Relaxed structures from a DFT study of gaseous SiCpH2; name: (cyclopentadienyl)dihydridosilicon

They can include metastable forms and fragments. An ion may have rearranged or come apart. Learned potentials proposed many of the starting structures.

The neutral form of SiCpH2 (5 C, 7 H and 1 Si atoms, doublet), relaxed in ωB97X-D3(BJ):
13
pbc="F F F"
Si -1.086 -1.709 0.066
C 0.023 1.475 -0.736
C 0.158 0.266 -1.344
C 0.524 -0.75 -0.317
C 0.7 0.045 0.931
C 0.358 1.34 0.675
H -0.294 2.403 -1.216
H -0.024 0.037 -2.396
H 1.308 -1.477 -0.573
H 1.009 -0.376 1.889
H 0.33 2.15 1.406
H -0.857 -2.673 1.186
H -2.149 -0.732 0.429

The cation of SiCpH2 (5 C, 7 H and 1 Si atoms, charge +1, singlet), relaxed in ωB97X-D3(BJ):
13
pbc="F F F"
Si -0.888 -1.173 0.551
C -0.059 1.405 -0.68
C 0.241 0.222 -1.367
C 0.715 -0.772 -0.444
C 0.691 -0.122 0.902
C 0.205 1.212 0.682
H -0.493 2.303 -1.122
H 0.084 0.043 -2.434
H 1.314 -1.651 -0.701
H 1.269 -0.458 1.767
H 0.014 1.935 1.479
H -0.989 -2.497 1.189
H -2.103 -0.448 0.177

The anion of SiCpH2 (5 C, 7 H and 1 Si atoms, charge -1, singlet), relaxed in ωB97X-D3(BJ):
13
pbc="F F F"
Si 0.033 2.039 -0.437
C 0.889 -0.321 0.824
C 1.122 -1.345 -0.061
C -0.051 -1.506 -0.896
C -0.989 -0.578 -0.512
C -0.419 0.268 0.537
H 1.588 0.065 1.571
H 2.052 -1.914 -0.16
H -0.146 -2.214 -1.724
H -1.973 -0.422 -0.962
H -1.049 0.643 1.35
H -1.438 2.519 -0.412
H 0.382 2.767 0.882
